Relaxed structures: Im-3m Nb(100) on I41/amd Mg2NF(001)

8 cells of Nb(100) on 5 of Mg2NF(001), with [011] along [120]; the film is strained by −0.3% and −0.3% in the plane and +0.4% along its normal. The learned potential PET-MAD placed the film on the substrate, for up to three pairs of terminations. DFT then relaxed up to 6 Å on each side of the interface, with the rest of the substrate held and the rest of the film rigid, and the same atoms of each slab alone.

The interface (F40Mg80N40Nb56), relaxed in r2SCAN+rVV10:
216
Lattice="4.1561 8.3123 0 -8.3123 4.1561 0 0 0 43.2" pbc="T T F"
Mg -2.082 2.078 6.695
Mg -6.238 6.234 6.695
Mg -2.082 6.234 6.695
Mg 2.074 6.234 6.695
Mg -2.082 10.39 6.695
F -0.002 2.078 6.757
F -4.158 6.234 6.757
F -0.002 6.234 6.757
F -4.158 10.39 6.757
F -0.002 10.39 6.757
N -6.238 4.156 7.026
N -2.082 4.156 7.026
N 2.074 4.156 7.026
N -2.082 8.312 7.026
N 2.074 8.312 7.026
Mg -4.159 4.154 7.283
Mg -0.003 4.154 7.283
Mg -4.159 8.31 7.283
Mg -0.003 8.31 7.283
Mg 4.153 8.31 7.283
Mg -6.236 4.155 9.122
Mg -2.08 4.155 9.122
Mg 2.076 4.155 9.122
Mg -2.08 8.312 9.122
Mg 2.076 8.312 9.122
N -4.158 4.156 9.498
N -0.002 4.156 9.498
N -4.158 8.312 9.498
N -0.001 8.312 9.498
N 4.155 8.312 9.498
F -2.08 2.076 9.555
F -6.236 6.233 9.555
F -2.079 6.233 9.555
F 2.077 6.233 9.555
F -2.08 10.389 9.555
Mg -0.002 2.077 9.887
Mg -4.158 6.234 9.887
Mg -0.002 6.233 9.887
Mg -4.158 10.39 9.887
Mg -0.002 10.39 9.887
Mg 0 0 11.63
Mg -4.156 4.156 11.63
Mg 0 4.156 11.63
Mg -4.156 8.312 11.63
Mg 0 8.312 11.63
N -4.156 2.078 11.998
N 0 2.078 11.998
F -6.234 4.156 11.998
F -2.078 4.156 11.998
F 2.078 4.156 11.998
N -4.156 6.234 11.998
N 0 6.234 11.998
F -2.078 8.312 11.998
F 2.078 8.312 11.998
N -4.156 10.39 11.998
Mg -2.078 2.078 12.367
Mg -6.234 6.234 12.367
Mg -2.078 6.234 12.367
Mg 2.078 6.234 12.367
Mg -2.078 10.39 12.367
Mg -4.156 2.078 14.126
Mg 0 2.078 14.126
Mg -4.156 6.234 14.126
Mg 0 6.234 14.126
Mg -4.156 10.39 14.126
F 0 0 14.495
N -2.078 2.078 14.495
F -4.156 4.156 14.495
F 0 4.156 14.495
N -6.234 6.234 14.495
N -2.078 6.234 14.495
N 2.078 6.234 14.495
F -4.156 8.312 14.495
F 0 8.312 14.495
N -2.078 10.39 14.495
Mg -6.234 4.156 14.864
Mg -2.078 4.156 14.864
Mg 2.078 4.156 14.864
Mg -2.078 8.312 14.864
Mg 2.078 8.312 14.864
Mg -2.078 2.078 16.623
Mg -6.234 6.234 16.623
Mg -2.078 6.234 16.623
Mg 2.078 6.234 16.623
Mg -2.078 10.39 16.623
F -4.156 2.078 16.991
F 0 2.078 16.991
N -6.234 4.156 16.991
N -2.078 4.156 16.991
N 2.078 4.156 16.991
F -4.156 6.234 16.991
F 0 6.234 16.991
N -2.078 8.312 16.991
N 2.078 8.312 16.991
F -4.156 10.39 16.991
Mg 0 0 17.36
Mg -4.156 4.156 17.36
Mg 0 4.156 17.36
Mg -4.156 8.312 17.36
Mg 0 8.312 17.36
Mg -6.234 4.156 19.119
Mg -2.078 4.156 19.119
Mg 2.078 4.156 19.119
Mg -2.078 8.312 19.119
Mg 2.078 8.312 19.119
N 0 0 19.488
F -2.078 2.078 19.488
N -4.156 4.156 19.488
N 0 4.156 19.488
F -6.234 6.234 19.488
F -2.078 6.234 19.488
F 2.078 6.234 19.488
N -4.156 8.312 19.488
N 0 8.312 19.488
F -2.078 10.39 19.488
Mg -4.156 2.078 19.857
Mg 0 2.078 19.857
Mg -4.156 6.234 19.857
Mg 0 6.234 19.857
Mg -4.156 10.39 19.857
Mg -0.015 0.014 21.645
Mg 0.016 4.142 21.646
Mg -4.156 4.156 21.626
Mg -4.153 8.313 21.689
Mg -0.003 8.311 21.689
N -4.172 2.088 21.93
F -6.248 4.154 21.911
F -2.064 4.158 21.91
N -4.14 6.224 21.93
N 0 2.078 22.017
N 0.03 6.202 21.974
N -4.185 10.422 21.974
F -2.078 8.312 22.133
Mg -2.079 2.173 22.348
Mg -6.233 6.14 22.349
Mg -2.034 6.173 22.284
Mg 2.079 6.234 22.349
F -6.244 8.285 22.267
F 2.088 8.34 22.267
Mg -2.121 10.452 22.284
F -4.134 8.316 23.862
F -0.021 8.308 23.862
F -4.156 4.156 23.968
Mg -4.085 6.243 24.005
Mg -0.071 10.381 24.005
F -0.059 0.057 24.241
F 0.061 4.099 24.242
Mg 0.01 6.171 24.221
Mg -4.165 10.453 24.222
Mg 0 2.078 24.252
Mg -2.078 8.312 24.437
N -2.211 2.146 24.538
N -6.101 6.166 24.538
N -2.063 6.251 24.492
Mg -6.231 8.263 24.462
Mg 2.076 8.362 24.459
N -2.092 10.373 24.492
N 2.079 6.235 24.595
Mg -5.971 4.072 25.043
Mg -2.341 4.24 25.046
Nb -3.019 1.94 26.6
Nb -5.285 6.37 26.6
Nb -1.798 6.638 26.711
Nb -2.349 9.986 26.71
Nb 1.309 7.375 26.906
Nb -5.454 9.243 26.91
Nb 0.185 0.492 27.037
Nb -0.178 3.666 27.038
Nb -5.68 3.744 28.212
Nb -2.621 4.565 28.213
Nb -3.607 7.843 28.476
Nb -0.538 8.776 28.474
Nb -1.524 1.533 28.603
Nb 0.475 5.667 28.6
Nb -6.779 6.774 28.603
Nb -4.62 10.954 28.599
Nb -3.632 2.631 30.095
Nb -4.669 5.676 30.095
Nb -1.623 6.752 30.106
Nb -2.522 9.869 30.106
Nb -0.534 3.667 30.213
Nb -7.767 4.641 30.212
Nb 1.503 7.797 30.22
Nb -5.647 8.822 30.22
Nb -1.552 1.557 31.785
Nb -5.708 3.635 31.785
Nb -2.591 4.674 31.785
Nb 0.526 5.713 31.785
Nb -6.747 6.752 31.785
Nb -3.63 7.791 31.785
Nb -0.513 8.83 31.785
Nb -4.669 10.908 31.785
Nb -3.629 2.597 33.453
Nb -0.512 3.636 33.453
Nb -7.785 4.675 33.453
Nb -4.668 5.714 33.453
Nb -1.551 6.753 33.453
Nb 1.566 7.792 33.453
Nb -5.707 8.831 33.453
Nb -2.59 9.87 33.453
Nb -1.553 1.555 35.117
Nb -5.709 3.633 35.117
Nb -2.592 4.672 35.117
Nb 0.526 5.711 35.117
Nb -6.748 6.75 35.117
Nb -3.631 7.789 35.117
Nb -0.513 8.828 35.117
Nb -4.67 10.906 35.117
Nb -3.632 2.591 36.59
Nb -0.515 3.63 36.59
Nb -7.788 4.669 36.59
Nb -4.671 5.708 36.59
Nb -1.554 6.747 36.59
Nb 1.563 7.786 36.59
Nb -5.71 8.825 36.59
Nb -2.593 9.864 36.59

The strained slab of Im-3m Nb(100) alone (Nb56), relaxed in r2SCAN+rVV10:
56
Lattice="4.1561 8.3123 0 -8.3123 4.1561 0 0 0 23.04" pbc="T T F"
Nb -3.622 2.591 6.742
Nb -0.505 3.631 6.742
Nb -7.778 4.67 6.742
Nb -4.661 5.709 6.742
Nb -1.544 6.748 6.742
Nb 1.573 7.787 6.742
Nb -5.7 8.826 6.742
Nb -2.583 9.865 6.742
Nb -1.545 1.554 8.216
Nb -5.701 3.632 8.216
Nb -2.584 4.671 8.216
Nb 0.533 5.71 8.216
Nb -6.74 6.749 8.216
Nb -3.623 7.788 8.216
Nb -0.506 8.827 8.216
Nb -4.662 10.905 8.216
Nb -3.623 2.594 9.863
Nb -0.506 3.633 9.863
Nb -7.779 4.672 9.863
Nb -4.662 5.711 9.863
Nb -1.545 6.75 9.863
Nb 1.572 7.789 9.863
Nb -5.701 8.828 9.863
Nb -2.584 9.867 9.863
Nb -1.544 1.556 11.517
Nb -5.7 3.634 11.517
Nb -2.583 4.673 11.517
Nb 0.534 5.712 11.517
Nb -6.739 6.751 11.517
Nb -3.622 7.79 11.517
Nb -0.505 8.829 11.517
Nb -4.661 10.907 11.517
Nb -3.621 2.596 13.185
Nb -0.504 3.635 13.185
Nb -7.777 4.674 13.185
Nb -4.66 5.713 13.185
Nb -1.543 6.752 13.185
Nb 1.574 7.791 13.185
Nb -5.699 8.83 13.185
Nb -2.582 9.869 13.185
Nb -1.544 1.554 14.849
Nb -5.7 3.633 14.849
Nb -2.583 4.671 14.849
Nb 0.534 5.711 14.849
Nb -6.739 6.75 14.849
Nb -3.622 7.789 14.849
Nb -0.505 8.828 14.849
Nb -4.661 10.906 14.849
Nb -3.624 2.59 16.322
Nb -0.507 3.629 16.322
Nb -7.78 4.668 16.322
Nb -4.663 5.707 16.322
Nb -1.546 6.746 16.322
Nb 1.571 7.785 16.322
Nb -5.702 8.824 16.322
Nb -2.585 9.863 16.322
